Relaxed structures from a DFT study of gaseous AlMe(CF3); name: methyl(trifluoromethyl)aluminium

They can include metastable forms and fragments. An ion may have rearranged or come apart. Learned potentials proposed many of the starting structures.

The neutral form of AlMe(CF3) (1 Al, 2 C, 3 F and 3 H atoms, doublet), relaxed in ωB97X-D3(BJ):
9
pbc="F F F"
Al -0.504 -1.08 -0.029
C 0.114 -0.224 -1.676
H -0.414 0.729 -1.799
H -0.032 -0.822 -2.576
H 1.181 0.007 -1.577
F 1.171 0.317 1.788
C -0.166 0.101 1.615
F -0.726 1.336 1.453
F -0.625 -0.363 2.802

The cation of AlMe(CF3) (1 Al, 2 C, 3 F and 3 H atoms, charge +1, singlet), relaxed in ωB97X-D3(BJ):
9
pbc="F F F"
Al -0.007 0.207 0.743
C -1.525 -0.601 -0.067
H -2.328 -0.724 0.663
H -1.27 -1.586 -0.47
H -1.898 0.014 -0.892
F 0.594 0.822 2.124
C 1.747 0.541 -0.457
F 2.016 1.63 -1.029
F 2.669 -0.303 -0.615

The anion of AlMe(CF3) (1 Al, 2 C, 3 F and 3 H atoms, charge -1, singlet), relaxed in ωB97X-D3(BJ):
9
pbc="F F F"
Al 0.405 -1.477 -0.046
C -0.01 -0.16 -1.541
H -1.022 0.256 -1.427
H 0.061 -0.609 -2.539
H 0.685 0.692 -1.504
F 0.196 -0.384 2.78
C 0.048 0.011 1.464
F 0.87 1.125 1.376
F -1.232 0.546 1.438
